Relaxed structures from a DFT study of atomic H adsorbed on GaAs(110), with one OH on each top Ga and one H on each top As

They can include metastable forms and reference structures, such as a clean host or a free molecule. Learned potentials proposed many of the starting structures, and made any amorphous part.

A slab (As30Ga30H25O12, net moment 1 μB), relaxed in r2SCAN+rVV10 with the first 42 atoms held:
97
Lattice="11.9803 0 0 0 11.2952 0 0 0 29" pbc="T T F"
H 0.693 4.458 5.005
H 4.683 4.457 5.003
H 8.671 4.458 5
H 0.688 10.106 5.002
H 4.677 10.106 5
H 8.676 10.107 5.001
O 3.862 4.509 5.504
O 7.853 4.507 5.505
O 11.853 4.505 5.507
O 3.858 10.156 5.505
O 7.857 10.155 5.505
O 11.848 10.156 5.504
H 2.028 2.266 5.864
H 6.022 2.264 5.863
H 10.014 2.266 5.864
H 2.027 7.912 5.863
H 6.022 7.912 5.863
H 10.016 7.911 5.863
Ga 0.007 5.607 6.942
Ga 4 5.609 6.94
Ga 7.993 5.608 6.941
Ga 0.006 11.257 6.94
Ga 3.999 11.257 6.94
Ga 7.994 11.256 6.94
As 2.003 1.36 7.065
As 5.997 1.359 7.064
As 9.991 1.36 7.066
As 2.004 7.007 7.065
As 5.997 7.007 7.065
As 9.991 7.006 7.065
Ga 1.995 2.848 9.015
Ga 5.989 2.847 9.014
Ga 9.982 2.848 9.015
As 0 4.254 8.992
As 3.993 4.253 8.988
As 7.986 4.253 8.988
Ga 1.995 8.495 9.015
Ga 5.989 8.495 9.014
Ga 9.983 8.493 9.014
As -0.001 9.901 8.988
As 3.993 9.901 8.988
As 7.987 9.9 8.988
Ga 0 0.004 10.992
As 2 1.409 10.998
As 5.989 1.412 10.999
As 9.981 1.416 10.983
Ga 3.997 5.636 11.004
Ga 0.013 5.669 10.982
Ga 7.973 5.661 10.984
As 2.011 7.071 10.994
As 5.981 7.071 10.995
As 9.982 7.062 10.989
Ga 3.997 11.285 11.013
Ga 7.983 11.293 10.993
Ga 9.986 2.918 12.902
Ga 1.986 2.822 12.989
Ga 5.999 2.815 12.998
As 3.993 4.219 13.005
As 0.018 4.276 12.977
As 7.969 4.269 12.982
Ga 2.01 8.502 12.974
Ga 5.981 8.485 12.989
Ga 9.978 8.488 12.969
As 7.987 9.894 12.999
As 11.977 9.89 12.992
As 4.002 9.91 13.055
As 10.017 1.463 14.832
As 2.019 1.313 14.949
As 2 6.996 14.909
As 5.987 6.988 14.931
As 9.981 6.998 14.918
Ga 8.074 0.022 14.997
As 6.006 1.312 14.957
Ga 3.994 5.587 15.037
Ga 7.984 5.6 15.044
Ga 11.976 5.607 15.036
Ga 11.946 11.283 14.998
Ga 4.021 11.145 15.226
H 1.957 2.246 16.131
H 6.095 2.243 16.139
H 10.032 2.334 16.058
H 2.007 7.891 16.121
H 5.956 7.886 16.143
H 10.006 7.898 16.123
O 11.563 10.168 16.404
O 3.825 4.519 16.496
O 7.869 4.498 16.482
O 11.869 4.526 16.491
O 8.318 10.277 16.484
H 9.26 10.177 16.684
H 0.743 4.43 16.925
H 4.658 4.419 16.969
H 8.707 4.428 16.951
H 6.821 9.884 17.193
H 0.061 10.387 17.209
O 5.858 9.719 17.314
H 5.662 9.976 18.218

A slab (As30Ga30H25O12, net moment 1 μB), relaxed in r2SCAN+rVV10 with the first 42 atoms held:
97
Lattice="11.9803 0 0 0 11.2952 0 0 0 29" pbc="T T F"
H 0.693 4.458 5.005
H 4.683 4.457 5.003
H 8.671 4.458 5
H 0.688 10.106 5.002
H 4.677 10.106 5
H 8.676 10.107 5.001
O 3.862 4.509 5.504
O 7.853 4.507 5.505
O 11.853 4.505 5.507
O 3.858 10.156 5.505
O 7.857 10.155 5.505
O 11.848 10.156 5.504
H 2.028 2.266 5.864
H 6.022 2.264 5.863
H 10.014 2.266 5.864
H 2.027 7.912 5.863
H 6.022 7.912 5.863
H 10.016 7.911 5.863
Ga 0.007 5.607 6.942
Ga 4 5.609 6.94
Ga 7.993 5.608 6.941
Ga 0.006 11.257 6.94
Ga 3.999 11.257 6.94
Ga 7.994 11.256 6.94
As 2.003 1.36 7.065
As 5.997 1.359 7.064
As 9.991 1.36 7.066
As 2.004 7.007 7.065
As 5.997 7.007 7.065
As 9.991 7.006 7.065
Ga 1.995 2.848 9.015
Ga 5.989 2.847 9.014
Ga 9.982 2.848 9.015
As 0 4.254 8.992
As 3.993 4.253 8.988
As 7.986 4.253 8.988
Ga 1.995 8.495 9.015
Ga 5.989 8.495 9.014
Ga 9.983 8.493 9.014
As -0.001 9.901 8.988
As 3.993 9.901 8.988
As 7.987 9.9 8.988
Ga 0 0.016 10.983
Ga 3.996 0.021 10.977
Ga 7.986 0.007 10.983
As 1.997 1.429 10.992
As 5.997 1.426 10.993
As 9.979 1.421 10.99
Ga 0.001 5.647 11.009
Ga 3.991 5.644 11.008
Ga 7.987 5.631 11.004
As 1.996 7.057 10.997
As 5.99 7.05 10.984
As 9.983 7.052 10.988
Ga 5.973 8.516 12.925
Ga 10.004 8.514 12.935
Ga 2.002 2.846 12.98
Ga 5.991 2.825 12.997
Ga 9.971 2.819 12.989
As 4.002 4.247 13.034
As 11.971 4.232 13.026
As 7.986 4.251 13.024
Ga 2 8.502 12.968
As 0.011 9.914 12.976
As 3.985 9.913 12.963
As 7.988 9.884 12.963
H 2.011 7.476 14.35
As 2.009 1.348 14.908
As 6.005 1.303 14.928
As 9.972 1.3 14.926
As 5.973 7.082 14.896
As 10.01 7.063 14.903
Ga 7.981 5.7 15.022
Ga 0.013 11.237 15.041
Ga 3.998 11.225 15.025
Ga 7.987 11.187 15.026
Ga 4.258 5.376 15.215
Ga 11.768 5.405 15.176
As 2.017 6.244 15.722
H 2.039 2.24 16.124
H 5.992 2.193 16.137
H 9.967 2.212 16.121
H 10.024 7.948 16.118
H 6.036 7.973 16.104
O 7.871 10.037 16.427
O 3.767 10.091 16.427
O 4.826 4.235 16.491
O 11.039 4.322 16.458
O 7.796 4.669 16.508
O 11.96 10.144 16.486
H 5.764 4.375 16.702
H 8.662 4.402 16.843
H 2.001 7.3 16.791
H 0.87 10 16.83
H 4.524 10.071 17.019
H 8.618 10.109 17.03
H 11.683 4.022 17.107

A slab (As30Ga30H25O12, net moment 1 μB), relaxed in r2SCAN+rVV10 with the first 42 atoms held:
97
Lattice="11.9803 0 0 0 11.2952 0 0 0 29" pbc="T T F"
H 0.693 4.458 5.005
H 4.683 4.457 5.003
H 8.671 4.458 5
H 0.688 10.106 5.002
H 4.677 10.106 5
H 8.676 10.107 5.001
O 3.862 4.509 5.504
O 7.853 4.507 5.505
O 11.853 4.505 5.507
O 3.858 10.156 5.505
O 7.857 10.155 5.505
O 11.848 10.156 5.504
H 2.028 2.266 5.864
H 6.022 2.264 5.863
H 10.014 2.266 5.864
H 2.027 7.912 5.863
H 6.022 7.912 5.863
H 10.016 7.911 5.863
Ga 0.007 5.607 6.942
Ga 4 5.609 6.94
Ga 7.993 5.608 6.941
Ga 0.006 11.257 6.94
Ga 3.999 11.257 6.94
Ga 7.994 11.256 6.94
As 2.003 1.36 7.065
As 5.997 1.359 7.064
As 9.991 1.36 7.066
As 2.004 7.007 7.065
As 5.997 7.007 7.065
As 9.991 7.006 7.065
Ga 1.995 2.848 9.015
Ga 5.989 2.847 9.014
Ga 9.982 2.848 9.015
As 0 4.254 8.992
As 3.993 4.253 8.988
As 7.986 4.253 8.988
Ga 1.995 8.495 9.015
Ga 5.989 8.495 9.014
Ga 9.983 8.493 9.014
As -0.001 9.901 8.988
As 3.993 9.901 8.988
As 7.987 9.9 8.988
As 1.996 1.405 10.988
As 5.99 1.41 10.995
As 9.983 1.403 10.985
Ga 3.994 5.661 10.984
Ga 7.988 5.667 10.979
Ga 11.979 5.656 10.986
As 1.993 7.067 10.989
As 5.99 7.076 10.993
As 9.988 7.072 10.993
Ga -0.001 11.281 11.002
Ga 3.994 11.294 11.005
Ga 7.984 11.291 11.008
Ga 2.016 2.866 12.936
Ga 9.966 2.867 12.928
Ga 5.993 2.849 12.97
As 0.001 4.236 12.965
As 4.005 4.265 12.979
As 7.977 4.264 12.965
Ga 1.985 8.472 12.983
Ga 5.995 8.49 12.984
Ga 9.983 8.474 12.995
As 3.986 9.881 13.023
As 7.993 9.895 13.034
As 11.978 9.898 13.019
H 6.003 1.83 14.345
As 2.02 1.413 14.902
As 9.969 1.429 14.897
As 1.984 6.957 14.918
As 6.002 6.991 14.915
As 10 6.953 14.926
Ga 11.975 0.044 15.022
Ga 0.003 5.544 15.025
Ga 3.998 5.593 15.042
Ga 7.996 5.576 15.028
Ga 8.248 11.026 15.215
Ga 3.778 11.051 15.174
As 6.006 0.589 15.731
H 2.038 2.297 16.118
H 10.03 2.317 16.109
H 9.988 7.841 16.136
H 1.98 7.872 16.111
H 6.032 7.887 16.128
O 7.787 4.441 16.43
O 11.882 4.403 16.434
O 3.927 4.506 16.491
O 8.807 9.881 16.491
O 3.049 9.973 16.461
O 11.8 10.3 16.501
H 9.745 10.017 16.703
H 5.992 1.649 16.797
H 0.687 10.055 16.848
H 4.806 4.346 16.853
H 0.682 4.442 16.997
H 8.55 4.43 17.016
H 3.697 9.663 17.1

A slab (As30Ga30H25O12, net moment 1 μB), relaxed in r2SCAN+rVV10 with the first 42 atoms held:
97
Lattice="11.9803 0 0 0 11.2952 0 0 0 29" pbc="T T F"
H 0.693 4.458 5.005
H 4.683 4.457 5.003
H 8.671 4.458 5
H 0.688 10.106 5.002
H 4.677 10.106 5
H 8.676 10.107 5.001
O 3.862 4.509 5.504
O 7.853 4.507 5.505
O 11.853 4.505 5.507
O 3.858 10.156 5.505
O 7.857 10.155 5.505
O 11.848 10.156 5.504
H 2.028 2.266 5.864
H 6.022 2.264 5.863
H 10.014 2.266 5.864
H 2.027 7.912 5.863
H 6.022 7.912 5.863
H 10.016 7.911 5.863
Ga 0.007 5.607 6.942
Ga 4 5.609 6.94
Ga 7.993 5.608 6.941
Ga 0.006 11.257 6.94
Ga 3.999 11.257 6.94
Ga 7.994 11.256 6.94
As 2.003 1.36 7.065
As 5.997 1.359 7.064
As 9.991 1.36 7.066
As 2.004 7.007 7.065
As 5.997 7.007 7.065
As 9.991 7.006 7.065
Ga 1.995 2.848 9.015
Ga 5.989 2.847 9.014
Ga 9.982 2.848 9.015
As 0 4.254 8.992
As 3.993 4.253 8.988
As 7.986 4.253 8.988
Ga 1.995 8.495 9.015
Ga 5.989 8.495 9.014
Ga 9.983 8.493 9.014
As -0.001 9.901 8.988
As 3.993 9.901 8.988
As 7.987 9.9 8.988
Ga 4.005 0.021 10.979
Ga 11.966 0.014 10.984
As 1.994 1.415 10.989
As 6.003 1.424 10.993
As 9.974 1.424 10.996
Ga 7.989 5.637 11.014
Ga 11.975 5.647 10.997
Ga 3.993 5.651 10.991
As 1.994 7.063 10.983
As 5.992 7.057 10.998
As 9.981 7.06 10.999
Ga 7.989 11.284 11.002
Ga 1.998 8.563 12.904
Ga 1.991 2.841 12.968
Ga 9.972 2.837 12.99
Ga 6.002 2.857 12.972
As 3.989 4.244 12.992
As 11.979 4.246 13.001
Ga 5.976 8.471 12.987
Ga 9.989 8.466 12.996
As 4.008 9.924 12.976
As 7.983 9.868 13.003
As 11.962 9.917 12.983
As 7.994 4.264 13.058
As 2.027 7.107 14.835
As 9.979 1.337 14.932
As 1.994 1.351 14.918
As 5.991 1.351 14.906
As 6.009 6.965 14.947
Ga 3.959 5.635 15
Ga 0.078 5.673 14.995
As 9.993 6.966 14.955
Ga 7.983 11.235 15.035
Ga 11.979 11.246 15.044
Ga 3.989 11.255 15.034
Ga 8.011 5.5 15.231
H 5.998 2.245 16.119
H 9.945 2.233 16.144
H 2.021 2.251 16.123
H 5.943 7.898 16.128
H 10.088 7.895 16.137
H 2.041 7.98 16.059
O 3.585 4.519 16.406
O 0.295 4.635 16.489
O 11.87 10.145 16.483
O 3.884 10.176 16.491
O 7.805 10.169 16.496
H 1.232 4.527 16.704
H 4.74 10.078 16.921
H 0.729 10.078 16.951
H 8.637 10.06 16.968
H 10.763 4.266 17.179
H 4.07 4.737 17.207
O 9.797 4.109 17.287
H 9.583 4.399 18.177

A slab (As30Ga30H25O12, net moment 1 μB), relaxed in r2SCAN+rVV10 with the first 42 atoms held:
97
Lattice="11.9803 0 0 0 11.2952 0 0 0 29" pbc="T T F"
H 0.693 4.458 5.005
H 4.683 4.457 5.003
H 8.671 4.458 5
H 0.688 10.106 5.002
H 4.677 10.106 5
H 8.676 10.107 5.001
O 3.862 4.509 5.504
O 7.853 4.507 5.505
O 11.853 4.505 5.507
O 3.858 10.156 5.505
O 7.857 10.155 5.505
O 11.848 10.156 5.504
H 2.028 2.266 5.864
H 6.022 2.264 5.863
H 10.014 2.266 5.864
H 2.027 7.912 5.863
H 6.022 7.912 5.863
H 10.016 7.911 5.863
Ga 0.007 5.607 6.942
Ga 4 5.609 6.94
Ga 7.993 5.608 6.941
Ga 0.006 11.257 6.94
Ga 3.999 11.257 6.94
Ga 7.994 11.256 6.94
As 2.003 1.36 7.065
As 5.997 1.359 7.064
As 9.991 1.36 7.066
As 2.004 7.007 7.065
As 5.997 7.007 7.065
As 9.991 7.006 7.065
Ga 1.995 2.848 9.015
Ga 5.989 2.847 9.014
Ga 9.982 2.848 9.015
As 0 4.254 8.992
As 3.993 4.253 8.988
As 7.986 4.253 8.988
Ga 1.995 8.495 9.015
Ga 5.989 8.495 9.014
Ga 9.983 8.493 9.014
As -0.001 9.901 8.988
As 3.993 9.901 8.988
As 7.987 9.9 8.988
Ga -0.001 0.004 10.991
As 1.999 1.409 10.998
As 5.988 1.412 10.999
As 9.98 1.416 10.983
Ga 3.995 5.636 11.003
Ga 0.011 5.669 10.982
Ga 7.973 5.661 10.984
As 2.01 7.072 10.994
As 5.981 7.071 10.995
As 9.981 7.062 10.989
Ga 3.996 11.286 11.013
Ga 7.982 11.293 10.993
Ga 9.984 2.915 12.905
Ga 1.984 2.823 12.988
Ga 5.997 2.817 12.997
As 3.99 4.22 13.003
As 0.015 4.275 12.977
As 7.968 4.269 12.983
Ga 2.008 8.504 12.972
Ga 5.979 8.485 12.989
Ga 9.977 8.488 12.968
As 7.985 9.894 12.998
As 11.975 9.891 12.992
As 4 9.911 13.055
As 10.012 1.458 14.835
As 2.015 1.316 14.947
As 1.998 6.997 14.906
As 5.985 6.988 14.931
As 9.98 6.999 14.918
Ga 8.066 0.021 14.995
As 6 1.315 14.954
Ga 3.992 5.589 15.035
Ga 7.983 5.6 15.044
Ga 11.974 5.607 15.035
Ga 11.945 11.283 15
Ga 4.016 11.147 15.227
H 1.953 2.248 16.13
H 6.092 2.244 16.137
H 10.027 2.331 16.061
H 2.004 7.893 16.118
H 5.951 7.886 16.143
H 10.008 7.898 16.123
O 11.575 10.166 16.407
O 3.817 4.522 16.496
O 7.87 4.498 16.483
O 11.868 4.53 16.493
O 8.285 10.27 16.483
H 9.222 10.176 16.707
H 0.743 4.43 16.923
H 4.65 4.417 16.968
H 8.707 4.432 16.954
H 6.776 9.9 17.185
H 0.079 10.387 17.208
O 5.81 9.744 17.298
H 5.607 10.007 18.199

A slab (As30Ga30H25O12, net moment 1 μB), relaxed in r2SCAN+rVV10 with the first 42 atoms held:
97
Lattice="11.9803 0 0 0 11.2952 0 0 0 29" pbc="T T F"
H 0.693 4.458 5.005
H 4.683 4.457 5.003
H 8.671 4.458 5
H 0.688 10.106 5.002
H 4.677 10.106 5
H 8.676 10.107 5.001
O 3.862 4.509 5.504
O 7.853 4.507 5.505
O 11.853 4.505 5.507
O 3.858 10.156 5.505
O 7.857 10.155 5.505
O 11.848 10.156 5.504
H 2.028 2.266 5.864
H 6.022 2.264 5.863
H 10.014 2.266 5.864
H 2.027 7.912 5.863
H 6.022 7.912 5.863
H 10.016 7.911 5.863
Ga 0.007 5.607 6.942
Ga 4 5.609 6.94
Ga 7.993 5.608 6.941
Ga 0.006 11.257 6.94
Ga 3.999 11.257 6.94
Ga 7.994 11.256 6.94
As 2.003 1.36 7.065
As 5.997 1.359 7.064
As 9.991 1.36 7.066
As 2.004 7.007 7.065
As 5.997 7.007 7.065
As 9.991 7.006 7.065
Ga 1.995 2.848 9.015
Ga 5.989 2.847 9.014
Ga 9.982 2.848 9.015
As 0 4.254 8.992
As 3.993 4.253 8.988
As 7.986 4.253 8.988
Ga 1.995 8.495 9.015
Ga 5.989 8.495 9.014
Ga 9.983 8.493 9.014
As -0.001 9.901 8.988
As 3.993 9.901 8.988
As 7.987 9.9 8.988
Ga 11.974 0.003 10.993
As 1.996 1.409 10.998
As 5.992 1.41 10.997
As 9.979 1.417 10.985
Ga 3.996 5.638 11.002
Ga 0.011 5.667 10.984
Ga 7.973 5.665 10.979
As 2.008 7.072 10.992
As 5.98 7.074 10.997
As 9.982 7.064 10.994
Ga 3.997 11.293 11.004
Ga 7.985 11.287 10.999
Ga 9.986 2.914 12.908
Ga 1.987 2.829 12.984
Ga 5.999 2.825 12.986
As 3.992 4.226 13.006
As 0.017 4.275 12.98
As 7.971 4.27 12.972
Ga 2.001 8.514 12.964
Ga 5.983 8.472 13.002
Ga 9.977 8.473 12.99
As 4.003 9.907 13.033
As 7.986 9.887 13.008
As 11.966 9.894 12.997
As 10.008 1.47 14.845
As 2.005 1.321 14.947
As 2.006 7.018 14.892
As 9.987 6.971 14.941
Ga 8.072 0.017 15.007
As 6.009 1.323 14.951
Ga 0.026 5.601 15.046
Ga 3.997 5.603 15.035
Ga 7.975 5.582 15.034
As 5.99 6.999 14.957
Ga 11.933 11.284 15.007
Ga 4.006 11.185 15.154
H 1.979 2.248 16.134
H 6.072 2.255 16.132
H 10.004 2.352 16.063
H 2.005 7.913 16.104
H 10.002 7.88 16.139
H 5.98 7.912 16.179
O 7.875 4.372 16.387
O 11.575 10.159 16.407
O 0.053 4.503 16.487
O 3.757 4.505 16.465
O 8.308 10.278 16.497
H 9.25 10.196 16.703
H 0.933 4.48 16.881
H 4.53 4.472 17.038
H 8.455 4.584 17.125
H 0.01 10.427 17.232
H 6.999 9.556 17.358
O 6.193 9.107 17.699
H 5.527 9.798 17.753

A slab (As30Ga30H24O12), relaxed in r2SCAN+rVV10 with the first 42 atoms held:
96
Lattice="11.9803 0 0 0 11.2952 0 0 0 29" pbc="T T F"
H 0.693 4.458 5.005
H 4.683 4.457 5.003
H 8.671 4.458 5
H 0.688 10.106 5.002
H 4.677 10.106 5
H 8.676 10.107 5.001
O 3.862 4.509 5.504
O 7.853 4.507 5.505
O 11.853 4.505 5.507
O 3.858 10.156 5.505
O 7.857 10.155 5.505
O 11.848 10.156 5.504
H 2.028 2.266 5.864
H 6.022 2.264 5.863
H 10.014 2.266 5.864
H 2.027 7.912 5.863
H 6.022 7.912 5.863
H 10.016 7.911 5.863
Ga 0.007 5.607 6.942
Ga 4 5.609 6.94
Ga 7.993 5.608 6.941
Ga 0.006 11.257 6.94
Ga 3.999 11.257 6.94
Ga 7.994 11.256 6.94
As 2.003 1.36 7.065
As 5.997 1.359 7.064
As 9.991 1.36 7.066
As 2.004 7.007 7.065
As 5.997 7.007 7.065
As 9.991 7.006 7.065
Ga 1.995 2.848 9.015
Ga 5.989 2.847 9.014
Ga 9.982 2.848 9.015
As 0 4.254 8.992
As 3.993 4.253 8.988
As 7.986 4.253 8.988
Ga 1.995 8.495 9.015
Ga 5.989 8.495 9.014
Ga 9.983 8.493 9.014
As -0.001 9.901 8.988
As 3.993 9.901 8.988
As 7.987 9.9 8.988
Ga 3.996 -0.001 11.007
As 1.997 1.413 10.993
As 5.99 1.434 10.995
As 9.981 1.413 10.992
Ga -0.001 5.642 10.989
Ga 3.997 5.652 10.991
Ga 7.982 5.654 10.989
As 1.991 7.05 10.98
As 5.99 7.074 11.001
As 9.988 7.052 10.982
Ga 7.981 11.293 11.008
Ga 11.979 11.294 10.996
Ga 1.995 2.851 12.964
Ga 5.991 2.893 12.975
Ga 9.983 2.855 12.959
As 0.001 4.256 12.995
As 3.983 4.269 13.006
As 7.997 4.272 13.004
Ga 1.978 8.465 12.959
Ga 5.989 8.501 12.991
Ga 9.994 8.466 12.963
As 3.957 9.871 13.007
As 8.019 9.877 13.014
As 11.978 9.89 12.996
H 5.983 0.391 13.617
As 6.002 1.255 14.867
As 1.986 1.373 14.919
As 10.01 1.386 14.915
As 1.993 7.002 14.926
As 5.996 7.006 14.936
As 10 7.001 14.929
Ga 0 11.257 15.037
Ga 0.006 5.594 15.055
Ga 3.992 5.617 15.064
Ga 7.998 5.616 15.062
Ga 3.928 11.214 15.074
Ga 8.08 11.215 15.089
H 2.007 2.269 16.127
H 10.048 2.282 16.122
H 2.011 7.925 16.114
H 6.016 7.91 16.139
H 10.027 7.924 16.116
O 3.833 4.523 16.501
O 7.859 4.494 16.478
O 11.866 4.476 16.478
O 3.748 10.098 16.493
O 8.058 10.099 16.512
O 11.815 10.182 16.49
H 4.684 4.332 16.911
H 0.704 4.444 16.985
H 8.671 4.449 16.993
H 0.666 10.081 16.966
H 8.888 10.131 17
H 4.488 10.143 17.106

A slab (As30Ga30H24O12), relaxed in r2SCAN+rVV10 with the first 42 atoms held:
96
Lattice="11.9803 0 0 0 11.2952 0 0 0 29" pbc="T T F"
H 0.693 4.458 5.005
H 4.683 4.457 5.003
H 8.671 4.458 5
H 0.688 10.106 5.002
H 4.677 10.106 5
H 8.676 10.107 5.001
O 3.862 4.509 5.504
O 7.853 4.507 5.505
O 11.853 4.505 5.507
O 3.858 10.156 5.505
O 7.857 10.155 5.505
O 11.848 10.156 5.504
H 2.028 2.266 5.864
H 6.022 2.264 5.863
H 10.014 2.266 5.864
H 2.027 7.912 5.863
H 6.022 7.912 5.863
H 10.016 7.911 5.863
Ga 0.007 5.607 6.942
Ga 4 5.609 6.94
Ga 7.993 5.608 6.941
Ga 0.006 11.257 6.94
Ga 3.999 11.257 6.94
Ga 7.994 11.256 6.94
As 2.003 1.36 7.065
As 5.997 1.359 7.064
As 9.991 1.36 7.066
As 2.004 7.007 7.065
As 5.997 7.007 7.065
As 9.991 7.006 7.065
Ga 1.995 2.848 9.015
Ga 5.989 2.847 9.014
Ga 9.982 2.848 9.015
As 0 4.254 8.992
As 3.993 4.253 8.988
As 7.986 4.253 8.988
Ga 1.995 8.495 9.015
Ga 5.989 8.495 9.014
Ga 9.983 8.493 9.014
As -0.001 9.901 8.988
As 3.993 9.901 8.988
As 7.987 9.9 8.988
Ga 0 0.002 10.993
Ga 3.992 0.001 10.993
Ga 7.986 0.003 10.991
As 1.997 1.417 10.993
As 5.989 1.417 10.993
As 9.983 1.416 10.994
Ga 3.993 5.65 10.992
Ga 7.986 5.649 10.993
Ga 11.979 5.651 10.995
As 1.996 7.064 10.994
As 5.99 7.064 10.993
As 9.983 7.064 10.993
Ga 5.988 2.847 12.973
Ga 9.982 2.845 12.974
Ga 1.996 2.85 12.97
As 3.994 4.255 12.997
As 7.987 4.252 12.999
As 11.979 4.253 12.998
Ga 1.995 8.492 12.975
Ga 5.989 8.494 12.972
Ga 9.982 8.5 12.969
As 0.001 9.902 12.997
As 3.992 9.9 12.999
As 7.985 9.902 12.995
As 2.005 1.365 14.918
As 5.997 1.359 14.922
As 9.992 1.355 14.925
As 2.004 7.002 14.926
As 6 7.007 14.922
As 9.992 7.014 14.916
Ga 0.002 5.61 15.044
Ga 4.004 5.607 15.047
Ga 7.999 5.611 15.046
Ga 0.012 11.256 15.046
Ga 3.997 11.258 15.045
Ga 7.992 11.254 15.044
H 2.03 2.27 16.121
H 6.021 2.264 16.124
H 10.014 2.261 16.125
H 2.026 7.908 16.127
H 6.024 7.913 16.123
H 10.017 7.917 16.12
O 3.882 4.502 16.481
O 7.879 4.512 16.484
O 11.816 4.509 16.478
O 7.849 10.146 16.474
O 3.844 10.16 16.481
O 11.88 10.155 16.483
H 0.644 4.458 16.999
H 4.702 4.465 16.985
H 8.709 4.458 16.968
H 0.729 10.109 16.971
H 4.661 10.1 16.986
H 8.66 10.107 16.992
